Relaxed structures from a DFT study of an N vacancy near the interface of Si3N4 on the polar faces of Al0.25Ga0.75N

They can include metastable forms and reference structures, such as a clean host or a free molecule. Learned potentials proposed many of the starting structures, and made any amorphous part.

A periodic cell (Al20Ga55H21N145Si50, net moment 1 μB), relaxed in r2SCAN:
291
Lattice="11.4786 0 0 -0.4415 11.4701 0 -0.3003 -0.2072 23.7841" pbc="T T T"
H 7.317 10.312 0.024
N -0.03 6.613 0.423
N 10.198 1.199 0.48
N 9.166 4.408 0.671
N 6.074 5.033 0.75
N 2.151 8.954 0.746
N 6.992 1.985 0.778
N 3.828 2.729 0.82
N 0.739 3.524 0.822
N 10.573 9.685 0.829
N 4.311 11.087 0.778
N 8.308 7.378 0.929
N 5.252 8.062 0.885
N 1.638 0.425 0.966
N 7.481 10.425 1.014
Ga 8.744 2.499 1.249
Ga 1.61 7.17 1.312
Ga 10.153 7.861 1.349
Al 9.261 10.969 1.331
Ga 6.545 0.279 1.425
Ga 3.367 0.892 1.449
Al 0.399 1.678 1.369
Ga 5.693 3.19 1.403
Ga 10.946 4.887 1.389
Ga 7.84 5.577 1.447
N 3.02 5.882 1.4
Al 4.822 6.308 1.444
Al 0.854 10.187 1.422
Ga 2.534 4.025 1.465
Ga 3.9 9.337 1.498
Ga 6.996 8.64 1.562
N 9.248 10.938 3.245
N 0.375 1.764 3.284
N 8.809 2.518 3.252
N 10.999 4.854 3.302
N 10.128 7.836 3.309
N 0.898 10.046 3.336
N 6.544 0.204 3.371
N 3.511 0.947 3.39
N 5.679 3.317 3.355
N 2.601 4.005 3.411
N 7.849 5.542 3.368
Al 3.069 5.836 3.398
N 4.907 6.329 3.354
N 3.907 9.306 3.42
N 6.952 8.612 3.468
Ga 1.701 0.442 3.932
Ga 7.018 2.011 3.938
Ga 10.572 9.645 3.947
Ga 10.116 1.247 3.956
Ga 3.931 2.739 4.015
Ga 0.829 3.53 3.999
Ga 9.23 4.292 3.959
Al 6.117 5.046 3.991
Ga 0.016 6.606 4.023
Ga 8.348 7.341 3.991
Al 5.218 8.063 4.044
Ga 7.47 10.432 3.984
Ga 4.363 11.137 4.045
Al 2.181 8.862 4.108
N 1.922 6.995 4.239
N 1.699 0.507 5.9
N 10.123 1.25 5.906
N 7.011 1.954 5.905
N 3.922 2.754 5.946
N 0.839 3.62 5.943
N 9.264 4.302 5.906
N 6.115 5.033 5.868
N 8.313 7.368 5.922
N 5.133 8.08 5.917
N 10.539 9.672 5.896
N 7.42 10.446 5.933
N -0.122 6.574 5.99
N 2.17 8.999 5.991
N 4.391 11.139 5.994
Al 1.669 7.179 6.289
Al 6.561 0.218 6.544
Ga 8.776 2.509 6.523
Ga 5.695 3.252 6.546
Ga 2.685 4.168 6.55
Al 10.987 4.824 6.55
Ga 7.875 5.563 6.509
Ga 4.659 6.213 6.538
Ga 6.943 8.623 6.516
Ga 3.464 0.976 6.579
Ga 0.417 1.795 6.573
Ga 10.079 7.901 6.559
Al 3.903 9.388 6.571
Ga 0.815 10.216 6.598
Ga 9.214 10.932 6.551
N 1.743 7.097 8.277
N 6.544 0.223 8.446
N 10.996 4.791 8.438
N 7.833 5.558 8.442
N 3.942 9.342 8.447
N 3.43 1.008 8.541
N 0.428 1.715 8.541
N 8.765 2.51 8.463
N 5.644 3.285 8.502
N 2.624 4.009 8.516
N 4.836 6.315 8.504
N 10.103 7.931 8.495
N 6.946 8.629 8.457
N 9.214 10.928 8.501
N 0.84 10.216 8.559
Ga 9.206 4.319 9.041
Ga -0.015 6.619 8.989
Ga 8.317 7.364 9.026
Al 5.228 8.088 9.04
Ga 10.097 1.246 9.117
Ga 6.992 2.002 9.104
Al 3.91 2.763 9.118
Ga 0.854 3.529 9.143
Al 6.114 5.035 9.061
Ga 3.015 5.834 9.08
Ga 2.154 8.851 9.078
Ga 7.432 10.412 9.088
Ga 4.317 11.145 9.084
Al 1.726 0.471 9.194
Ga 10.556 9.708 9.209
N -0.008 6.653 10.927
N 8.344 7.385 10.933
N 5.216 8.09 10.925
N 3.912 2.77 11.018
N 9.196 4.318 10.962
N 6.133 5.003 10.954
N 2.961 5.854 11.035
N 7.436 10.414 11.05
N 4.265 11.057 11.021
N 1.698 0.469 11.121
N 10.075 1.301 11.062
N 7.046 1.982 11.074
N 0.821 3.502 11.144
N 2.178 8.808 11.064
N 10.559 9.764 11.223
Ga 10.972 4.881 11.516
Ga 6.472 0.168 11.595
Al 8.792 2.583 11.585
Ga 5.679 3.235 11.641
Ga 7.862 5.625 11.588
Ga 4.782 6.275 11.552
Ga 10.104 7.904 11.595
Ga 6.985 8.601 11.568
Al 3.926 9.269 11.599
Ga 3.489 0.979 11.726
Al 0.354 1.718 11.669
Al 1.67 7.08 11.67
Ga 2.606 4.069 11.779
Ga 9.133 11.032 11.764
Ga 0.948 10.12 11.862
H 0.216 1.515 13.245
H 3.781 1.147 13.312
N 6.092 -0.004 13.422
N 8.941 2.947 13.391
N 10.792 5.206 13.447
N 8.072 5.773 13.503
N 5.003 6.111 13.453
N 1.391 7.154 13.544
N 9.991 7.82 13.491
N 6.977 8.286 13.454
N 4.054 8.694 13.554
N 5.577 3.146 13.73
N 2.952 4.276 13.656
N 9.017 0 13.807
N 1.575 9.834 13.812
H -0.015 4.539 13.86
Si 9.147 4.569 13.933
H 4.258 9.63 13.943
H 6.547 3.393 13.957
Si 8.394 7.418 14.003
Si 5.485 7.62 14.038
Si -0.216 6.844 14.11
Si 4.554 4.657 14.209
H 0.435 2.65 14.286
Si 2.381 8.345 14.31
Si 5.583 1.336 14.431
H 9.317 10.974 14.357
Si 6.952 11.185 14.486
Si 8.828 1.723 14.568
N 0.546 3.386 14.998
N 7.246 1.386 15.141
Si 2.168 3.894 15.113
Si 0.889 10.602 15.104
N 1.516 0.804 15.374
N 10.662 10.645 15.53
N 9.201 4.322 15.601
N 3.363 2.733 15.705
N 8.461 7.86 15.711
N 4.648 0.456 15.767
N 10.085 1.834 15.773
N 5.683 7.653 15.752
N 6.583 10.177 15.788
N 4.705 4.832 15.943
N -0.388 6.791 15.863
Si 10.612 3.455 16.021
N 2.801 8.044 16.003
Si -0.109 0.806 16.132
Si 3.017 1.171 16.137
H 9.047 5.117 16.207
N 1.945 5.249 16.242
Si 7.03 8.588 16.288
Si 9.801 7.583 16.742
Si 4.364 7.926 16.742
N 1.277 10.021 16.747
Si 4.533 3.339 16.832
Si 5.26 10.86 16.772
H 6.414 2.057 16.916
Si 3.438 5.388 17.047
Si 0.493 5.748 16.994
Si -0.373 10.195 17.148
Si 2.503 9.163 17.444
N 4.239 9.571 17.385
N 11.069 4.204 17.464
N 5.691 2.36 17.576
H 6.806 6.029 17.665
N 2.591 1.339 17.787
N 10.294 8.912 17.791
N -0.153 0.311 17.861
N 9.391 6.428 17.933
N 4.048 6.697 17.946
N 6.847 0.117 18.03
N 7.074 8.764 18.003
N 3.487 3.997 18.051
H 2.024 0.607 18.186
N 0.596 6.742 18.43
H 8.748 2.131 18.481
Si 7.916 5.983 18.629
Si 7.363 10.355 18.732
Si 2.661 2.723 18.782
Si 10.055 3.88 18.9
Si 5.911 1.271 19.002
N 9.633 2.2 18.979
N 8.346 4.422 19.189
Si 10.558 6.509 19.215
N 2.1 8.844 19.183
Si 10.351 0.678 19.273
N 8.968 10.665 19.361
Si 10.099 9.29 19.492
Si 6.484 8.122 19.559
Si 4.265 6.275 19.664
N 4.97 -0.066 19.808
N 1.282 3.014 19.809
Si 1.597 7.26 19.773
N 10.927 4.974 19.924
N 3.788 2.301 19.986
N 5.414 4.9 20.013
N 2.557 5.852 20.117
N 7.473 6.851 20.079
N 4.879 7.921 20.121
N 6.381 2.473 20.225
N 9.877 7.765 20.162
N 6.628 9.748 20.169
Si 7.096 4.039 20.281
N 2.132 0.309 20.361
Si 1.124 4.642 20.447
Si 1.708 10.055 20.429
N -0.038 9.877 20.453
Si 3.764 0.737 20.646
Si 4.877 3.37 20.602
Si 4.77 9.733 20.654
Si 1.116 1.586 20.899
N 10.977 0.927 20.996
H -0.397 10.689 20.97
Si 8.663 7.357 21.301
H 0.155 8.223 21.347
N 0.685 7.351 21.379
N 3.127 9.871 21.53
Si 7.247 10.078 21.77
N 8.362 0.266 22.024
N 7.328 4.302 22.026
N 0.778 4.82 22.166
N 9.505 5.996 22.154
N 8.18 8.721 22.173
N 4.066 0.937 22.327
N 4.483 3.656 22.261
N 5.52 10.138 22.261
H 7.562 0.806 22.376
Si 9.801 1.243 22.375
N 1.656 2.287 22.388
N 10.096 3.027 22.374
H 5.458 6.136 22.382
Si -0.211 6.218 22.422
Si 8.937 4.39 22.677
Si 5.76 4.743 22.778
Si 4.044 10.825 22.811
Si 3.411 2.405 22.883
Si 0.355 3.342 22.879
H 1.953 8.773 23.51
H 10.227 9.454 23.589
H 7.957 7.343 23.702
H 5.004 7.95 23.652

A periodic cell (Al20Ga55H21N145Si50, charge -4, net moment 1 μB), relaxed in r2SCAN:
291
Lattice="11.4786 0 0 -0.4415 11.4701 0 -0.3003 -0.2072 23.7841" pbc="T T T"
H 7.307 10.45 0.05
N 0.011 6.629 0.504
N 10.073 1.242 0.723
N 9.144 4.403 0.688
N 6.937 2.003 0.819
N 3.797 2.729 0.82
N 0.739 3.511 0.83
N 6.065 5.03 0.753
N 2.092 8.937 0.806
N 4.276 11.097 0.783
N 3.079 5.823 0.878
N 8.277 7.38 0.91
N 5.211 8.064 0.883
N 10.516 9.714 0.86
N 1.597 0.44 0.974
N 7.436 10.447 1.049
Ga 8.69 2.493 1.326
Ga 1.763 7.072 1.314
Ga 10.116 7.872 1.332
Al 0.34 1.684 1.404
Ga 5.64 3.206 1.426
Ga 10.929 4.857 1.394
Ga 7.812 5.58 1.447
Al 4.733 6.287 1.423
Al 0.804 10.21 1.434
Al 9.205 11.001 1.422
Ga 6.499 0.303 1.466
Ga 3.318 0.92 1.46
Ga 2.549 4.129 1.457
Ga 6.956 8.647 1.533
Ga 3.866 9.346 1.499
N 0.331 1.769 3.308
N 8.73 2.544 3.327
N 10.93 4.851 3.301
N 4.805 6.363 3.325
N 1.67 7.164 3.266
N 10.075 7.852 3.287
N 0.837 10.092 3.339
N 9.194 10.937 3.311
N 6.49 0.23 3.406
N 3.458 0.994 3.402
N 5.612 3.353 3.375
N 2.545 4.12 3.406
N 7.791 5.568 3.369
N 6.922 8.634 3.436
N 3.867 9.345 3.413
Ga 1.653 0.461 3.95
Ga 10.062 1.266 3.978
Ga 6.942 2.048 3.982
Ga 3.845 2.811 4.034
Ga 0.781 3.539 4.007
Ga 9.171 4.315 3.984
Al 6.041 5.096 3.988
Al 2.985 5.937 3.96
Ga -0.045 6.613 3.989
Ga 8.304 7.365 3.981
Al 5.189 8.102 4.031
Al 2.113 8.85 4.01
Ga 10.528 9.649 3.959
Ga 7.415 10.446 4.008
Ga 4.301 11.168 4.06
N 1.666 0.445 5.916
N 10.037 1.223 5.923
N 6.926 1.999 5.94
N 0.648 3.459 5.921
N 9.211 4.331 5.928
N 6.05 5.099 5.864
N -0.044 6.554 5.924
N 8.329 7.388 5.915
N 5.253 8.251 5.883
N 2.159 8.826 5.896
N 10.522 9.654 5.903
N 7.404 10.499 5.948
N 3.807 2.83 5.963
N 4.326 11.17 6.003
Al 1.898 6.857 6.405
Al 6.51 0.242 6.547
Ga 8.721 2.524 6.524
Al 10.981 4.802 6.523
Ga 7.819 5.592 6.496
Ga 4.566 6.411 6.459
Ga 10.13 7.859 6.527
Ga 6.983 8.679 6.519
Al 3.88 9.368 6.517
Ga 0.842 10.104 6.55
Ga 3.411 1.024 6.575
Ga 0.337 1.71 6.57
Ga 5.588 3.327 6.55
Ga 2.423 4.261 6.569
Ga 9.192 10.919 6.553
N 6.525 0.231 8.449
N 10.985 4.784 8.432
N 7.827 5.571 8.434
N 1.747 7.076 8.357
N 3.925 9.344 8.414
N 3.41 1.003 8.539
N 0.394 1.685 8.546
N 8.738 2.511 8.473
N 5.613 3.306 8.512
N 4.844 6.35 8.517
N 10.113 7.905 8.478
N 6.957 8.643 8.466
N 0.847 10.18 8.528
N 9.207 10.913 8.508
N 2.588 3.956 8.592
Ga 9.19 4.326 9.024
Al 6.096 5.07 9.038
Ga -0.008 6.598 8.998
Ga 8.318 7.369 9.018
Al 5.226 8.104 9.029
Ga 10.07 1.238 9.114
Ga 6.955 2.018 9.108
Al 3.887 2.753 9.137
Ga 3.038 5.79 9.062
Ga 2.162 8.829 9.08
Ga 7.418 10.425 9.09
Ga 4.296 11.143 9.067
Al 1.707 0.448 9.163
Ga 0.833 3.5 9.156
Ga 10.561 9.687 9.181
N 6.137 5.056 10.917
N -0.006 6.645 10.943
N 8.352 7.397 10.935
N 5.223 8.139 10.924
N 3.921 2.758 11.031
N 9.189 4.323 10.958
N 2.972 5.846 11.035
N 7.432 10.432 11.046
N 4.261 11.074 11.006
N 1.667 0.45 11.079
N 10.059 1.3 11.06
N 7.029 1.99 11.082
N 2.192 8.807 11.073
N 0.806 3.488 11.17
N 10.56 9.753 11.209
Ga 10.97 4.869 11.515
Ga 4.786 6.316 11.528
Ga 6.455 0.178 11.623
Al 8.774 2.584 11.575
Ga 7.851 5.634 11.577
Ga 10.112 7.899 11.597
Ga 6.993 8.622 11.565
Al 3.934 9.303 11.606
Ga 3.458 0.976 11.726
Al 0.344 1.699 11.655
Ga 5.681 3.293 11.658
Al 1.688 7.067 11.661
Ga 2.622 4.059 11.774
Ga 0.951 10.117 11.841
Ga 9.132 11.026 11.751
H 0.218 1.466 13.232
H 3.619 1.025 13.299
N 8.955 2.936 13.383
N 4.932 6.259 13.437
N 5.67 11.295 13.447
N 10.804 5.199 13.451
N 8.09 5.776 13.502
N 1.414 7.143 13.544
N 10.012 7.814 13.5
N 7.015 8.318 13.465
N 5.674 3.509 13.567
N 2.977 4.309 13.65
N 4.066 8.773 13.57
N 9.046 -0.037 13.784
H 6.63 3.707 13.85
N 1.584 9.808 13.799
H 0.002 4.531 13.852
Si 9.158 4.557 13.925
H 4.238 9.726 13.933
Si 8.412 7.416 14.007
Si 5.491 7.709 14.038
Si 4.599 4.75 14.143
Si -0.192 6.835 14.108
H 0.477 2.636 14.267
Si 2.411 8.338 14.302
H 9.362 10.951 14.32
Si 5.537 1.175 14.473
Si 8.826 1.689 14.539
Si 6.988 11.111 14.494
N 0.589 3.368 14.981
N 7.269 1.308 15.12
Si 2.222 3.873 15.096
Si 0.923 10.574 15.093
N 1.546 0.772 15.362
N 10.695 10.603 15.492
N 9.226 4.304 15.594
N 10.116 1.815 15.718
N 3.389 2.689 15.691
N 8.485 7.833 15.725
N 5.706 7.648 15.757
N 6.624 10.145 15.84
N 4.626 0.3 15.86
N 4.721 4.835 15.903
N -0.357 6.776 15.867
Si 10.646 3.43 15.993
N 2.832 8.029 16.002
Si -0.089 0.774 16.079
Si 3.044 1.128 16.148
H 9.096 5.104 16.199
N 1.977 5.22 16.252
Si 7.057 8.558 16.321
Si 9.832 7.564 16.749
N 1.305 9.992 16.744
Si 4.592 3.318 16.758
Si 4.388 7.888 16.757
Si 5.271 10.788 16.831
H 6.441 1.985 16.877
Si 3.482 5.357 17.036
Si 0.527 5.724 16.995
Si -0.353 10.176 17.122
N -0.388 4.192 17.439
N 5.736 2.332 17.534
Si 2.526 9.131 17.455
N 4.272 9.491 17.461
H 6.831 6.028 17.68
N -0.142 0.295 17.787
N 2.582 1.336 17.779
N 10.325 8.896 17.788
N 9.416 6.414 17.94
N 3.572 3.969 18.018
N 4.076 6.66 17.953
N 7.103 8.732 18.035
N 6.855 0.085 18.055
H 2.001 0.622 18.188
H 8.75 2.144 18.29
N 0.622 6.717 18.439
Si 7.941 5.978 18.643
N 9.61 2.195 18.83
Si 2.735 2.719 18.756
Si 7.389 10.338 18.756
Si 10.06 3.865 18.863
Si 5.911 1.268 19
Si 10.372 0.706 19.186
N 8.365 4.419 19.19
Si 10.584 6.484 19.227
N 2.109 8.822 19.196
N 8.999 10.664 19.321
Si 10.125 9.29 19.493
Si 6.516 8.102 19.593
Si 4.289 6.252 19.674
N 5.005 -0.104 19.823
N 1.393 3.046 19.791
Si 1.615 7.243 19.794
N 3.898 2.246 19.911
N 10.944 4.934 19.907
N 5.441 4.879 20.011
N 2.583 5.843 20.129
N 7.509 6.829 20.101
N 4.908 7.893 20.142
N 6.433 2.457 20.221
N 9.908 7.755 20.164
N 6.667 9.723 20.201
N 2.179 0.3 20.336
Si 7.131 4.026 20.294
Si 1.724 10.05 20.434
Si 1.148 4.629 20.465
N -0.023 9.887 20.46
Si 3.799 0.711 20.644
Si 4.922 3.342 20.602
Si 4.797 9.716 20.675
N 11.03 0.995 20.767
Si 1.139 1.592 20.824
H -0.369 10.768 20.88
Si 8.708 7.328 21.324
N 0.703 7.329 21.401
H 0.168 8.197 21.373
N 3.142 9.857 21.539
Si 7.281 10.051 21.814
N 7.342 4.295 22.033
N 8.43 0.191 22.089
N 4.496 3.626 22.244
N 0.763 4.783 22.17
N 9.544 5.971 22.186
N 8.203 8.68 22.191
H 7.638 0.805 22.305
N 4.08 0.934 22.321
N 1.668 2.269 22.345
N 5.531 10.123 22.279
N 10.104 2.969 22.408
H 5.468 6.114 22.369
Si 9.955 1.104 22.497
Si -0.174 6.196 22.49
Si 8.955 4.338 22.699
Si 5.755 4.728 22.791
Si 4.051 10.823 22.824
Si 3.398 2.398 22.887
Si 0.346 3.287 22.885
H 4.941 7.938 23.648
H 1.879 8.755 23.571
H 10.159 9.531 23.62
H 7.925 7.34 23.682

A periodic cell (Al20Ga55H21N145Si50, charge -4, net moment 1 μB), relaxed in r2SCAN:
291
Lattice="11.4786 0 0 -0.4415 11.4701 0 -0.3003 -0.2072 23.7841" pbc="T T T"
H 7.492 10.656 0.086
N 0.001 6.617 0.514
N 9.122 4.399 0.712
N 6.049 5.027 0.728
N 6.905 2.013 0.848
N 3.785 2.714 0.797
N 0.711 3.478 0.814
N 2.071 8.934 0.833
N 4.257 11.093 0.784
N 10.005 1.237 0.873
N 8.259 7.38 0.909
N 5.2 8.083 0.85
N 10.496 9.721 0.912
N 1.591 0.438 1.038
N 7.434 10.477 1.083
N 3.053 5.814 1.288
Ga 1.675 7.117 1.345
Ga 10.09 7.873 1.33
Al 0.306 1.664 1.421
Ga 8.648 2.505 1.372
Ga 5.613 3.214 1.43
Ga 2.482 3.995 1.429
Ga 10.908 4.83 1.391
Ga 7.805 5.582 1.445
Al 4.813 6.315 1.388
Ga 6.479 0.307 1.473
Ga 3.317 0.907 1.471
Ga 6.957 8.676 1.499
Ga 3.857 9.354 1.507
Al 0.781 10.215 1.469
Al 9.189 10.994 1.529
N 0.31 1.76 3.33
N 10.924 4.847 3.306
Al 3.036 5.855 3.313
N 4.859 6.393 3.306
N 10.075 7.846 3.295
N 6.475 0.235 3.42
N 3.455 0.991 3.416
N 8.703 2.556 3.373
N 5.585 3.371 3.382
N 2.51 4.047 3.392
N 7.782 5.575 3.373
N 1.675 7.15 3.357
N 6.923 8.65 3.414
N 3.856 9.341 3.42
N 0.83 10.077 3.369
N 9.188 10.926 3.392
Ga 1.643 0.461 3.954
Ga 10.041 1.274 4.005
Ga 6.917 2.056 3.997
Ga 0.746 3.519 4.018
Ga 9.156 4.324 4
Al 6.043 5.102 4.005
Ga -0.071 6.601 4.012
Ga 8.293 7.374 3.976
Al 5.205 8.128 4.026
Al 2.111 8.858 4.041
Ga 10.524 9.638 3.994
Ga 7.398 10.452 4.03
Ga 3.837 2.799 4.058
Ga 4.293 11.171 4.075
N 1.655 0.45 5.924
N 10.021 1.233 5.947
N 0.616 3.457 5.926
N 9.197 4.351 5.942
N 6.022 5.122 5.875
N -0.034 6.563 5.942
N 8.324 7.398 5.912
N 5.259 8.285 5.87
N 2.15 8.823 5.918
N 10.516 9.656 5.931
N 6.904 2.012 5.954
N 3.785 2.846 5.978
N 7.391 10.511 5.966
N 4.31 11.179 6.015
Ga 4.54 6.471 6.442
Ga 8.704 2.537 6.533
Ga 2.372 4.27 6.545
Al 10.967 4.81 6.539
Ga 7.8 5.608 6.503
Al 1.865 6.907 6.495
Ga 10.12 7.865 6.543
Ga 6.985 8.691 6.529
Al 3.877 9.378 6.528
Al 6.495 0.253 6.56
Ga 3.396 1.034 6.587
Ga 0.323 1.708 6.584
Ga 5.57 3.344 6.559
Ga 0.831 10.115 6.568
Ga 9.18 10.927 6.567
N 10.976 4.795 8.44
N 7.813 5.584 8.436
N 1.732 7.088 8.399
N 3.918 9.351 8.419
N 6.514 0.239 8.456
N 3.4 1.015 8.545
N 8.727 2.522 8.478
N 5.602 3.318 8.514
N 4.815 6.355 8.49
N 10.104 7.91 8.488
N 6.948 8.647 8.47
N 0.842 10.188 8.539
N 9.2 10.919 8.518
N 0.39 1.696 8.554
N 2.583 3.985 8.563
Ga 9.177 4.336 9.03
Al 6.081 5.084 9.033
Ga -0.027 6.603 9.025
Ga 8.309 7.376 9.031
Al 5.216 8.108 9.031
Ga 10.061 1.248 9.119
Ga 6.943 2.026 9.112
Al 3.875 2.77 9.132
Ga 3.028 5.801 9.096
Ga 2.16 8.846 9.104
Ga 7.409 10.432 9.098
Ga 4.288 11.153 9.077
Al 1.7 0.457 9.175
Ga 0.83 3.513 9.157
Ga 10.553 9.694 9.196
N 6.131 5.069 10.908
N 8.351 7.401 10.942
N 5.221 8.144 10.92
N 3.91 2.771 11.022
N 9.183 4.332 10.956
N 2.972 5.852 11.046
N -0.011 6.648 10.957
N 7.427 10.436 11.046
N 4.256 11.08 11.011
N 1.663 0.455 11.085
N 10.052 1.308 11.06
N 7.02 1.996 11.078
N 2.194 8.809 11.078
N 0.807 3.496 11.164
N 10.559 9.757 11.215
Ga 10.964 4.871 11.525
Ga 4.787 6.327 11.537
Ga 6.452 0.183 11.629
Al 8.764 2.593 11.569
Ga 7.845 5.639 11.587
Ga 10.108 7.905 11.612
Ga 6.993 8.628 11.572
Al 3.936 9.309 11.618
Ga 3.455 0.987 11.73
Al 0.339 1.707 11.655
Ga 5.673 3.302 11.65
Al 1.685 7.072 11.671
Ga 2.62 4.064 11.787
Ga 0.955 10.119 11.849
Ga 9.127 11.032 11.757
H 0.21 1.489 13.228
H 3.628 1.047 13.296
N 8.938 2.945 13.37
N 4.946 6.27 13.433
N 5.674 11.28 13.446
N 10.807 5.193 13.456
N 8.093 5.777 13.509
N 1.42 7.137 13.548
N 10.02 7.808 13.509
N 7.029 8.324 13.468
N 5.681 3.518 13.55
N 2.988 4.323 13.649
N 4.083 8.77 13.571
N 9.05 -0.043 13.765
H 6.64 3.708 13.828
N 1.625 9.799 13.77
H 0.004 4.524 13.861
Si 9.158 4.555 13.934
H 4.245 9.723 13.937
Si 8.419 7.416 14.019
Si 5.507 7.715 14.046
Si 4.615 4.76 14.133
Si -0.184 6.828 14.118
H 0.501 2.653 14.261
Si 2.43 8.326 14.301
H 9.376 10.948 14.296
Si 5.549 1.163 14.476
Si 8.83 1.688 14.516
Si 6.998 11.101 14.491
N 0.613 3.375 14.985
N 7.28 1.302 15.106
Si 2.245 3.88 15.102
Si 0.958 10.566 15.057
N 1.577 0.767 15.309
N 10.725 10.582 15.404
N 10.143 1.815 15.649
N 9.24 4.295 15.601
N 3.424 2.697 15.677
N 8.492 7.824 15.734
N 5.718 7.654 15.759
N 6.639 10.147 15.844
N 4.64 0.304 15.855
N 4.752 4.849 15.882
N -0.342 6.766 15.87
Si -0.074 0.759 15.993
Si 10.664 3.421 15.996
N 2.844 8.02 15.997
Si 3.056 1.136 16.125
H 9.111 5.094 16.207
N 2.007 5.218 16.263
Si 7.069 8.561 16.334
Si 4.646 3.326 16.729
N 1.308 9.983 16.708
Si 9.846 7.554 16.754
Si 4.399 7.894 16.76
Si 5.284 10.794 16.84
H 6.501 1.99 16.877
Si 3.521 5.359 17.029
Si 0.55 5.719 17.002
Si -0.361 10.168 17.056
N -0.359 4.193 17.435
Si 2.527 9.137 17.444
N 4.27 9.498 17.449
N 5.787 2.351 17.514
N -0.154 0.287 17.671
N 2.561 1.357 17.743
H 6.857 6.011 17.677
N 10.333 8.899 17.764
N 9.438 6.407 17.949
N 3.645 3.973 18.004
N 4.104 6.661 17.951
N 7.098 8.74 18.044
N 6.83 0.088 18.065
H 1.947 0.666 18.145
H 8.679 2.193 18.201
N 0.639 6.719 18.443
N 9.578 2.209 18.672
Si 2.819 2.716 18.728
Si 7.961 5.974 18.65
Si 7.385 10.354 18.775
Si 10.077 3.854 18.851
Si 5.87 1.288 19.011
Si 10.383 0.748 19.063
N 8.4 4.43 19.22
Si 10.604 6.478 19.242
N 2.115 8.833 19.187
N 9.004 10.69 19.272
Si 10.127 9.316 19.475
Si 6.532 8.104 19.597
Si 4.311 6.25 19.672
N 4.066 2.156 19.787
N 1.578 3.101 19.823
Si 1.631 7.259 19.789
N 4.591 11.292 19.849
N 10.99 4.913 19.906
N 5.462 4.872 20.024
N 2.611 5.873 20.143
N 7.519 6.826 20.099
N 4.921 7.881 20.143
N 6.49 2.449 20.238
N 9.916 7.77 20.163
N 6.691 9.708 20.228
N 2.23 0.307 20.306
Si 7.169 4.017 20.309
N -0.031 9.929 20.435
Si 1.711 10.066 20.422
N 11.125 1.104 20.495
Si 1.213 4.645 20.476
Si 3.839 0.669 20.63
Si 4.964 3.319 20.586
Si 1.174 1.609 20.747
Si 4.781 9.669 20.687
H -0.368 10.853 20.788
Si 8.716 7.317 21.326
N 0.706 7.326 21.405
H 0.161 8.189 21.378
N 3.103 9.822 21.555
Si 7.236 9.985 21.87
N 7.344 4.304 22.048
N 8.356 0.093 22.247
N 4.474 3.603 22.215
N 0.799 4.768 22.191
N 9.555 5.96 22.188
N 8.165 8.614 22.239
H 7.579 0.759 22.303
N 4.098 0.916 22.31
N 1.66 2.236 22.328
N 5.485 10.03 22.307
N 10.088 2.967 22.446
H 5.419 6.1 22.366
Si -0.173 6.172 22.473
Si 9.985 0.86 22.736
Si 8.97 4.309 22.707
Si 0.302 3.237 22.844
Si 5.751 4.713 22.755
Si 4.023 10.785 22.815
Si 3.373 2.365 22.856
H 4.943 8.014 23.621
H 1.839 8.755 23.595
H 7.923 7.358 23.677
H 10.145 9.613 23.673
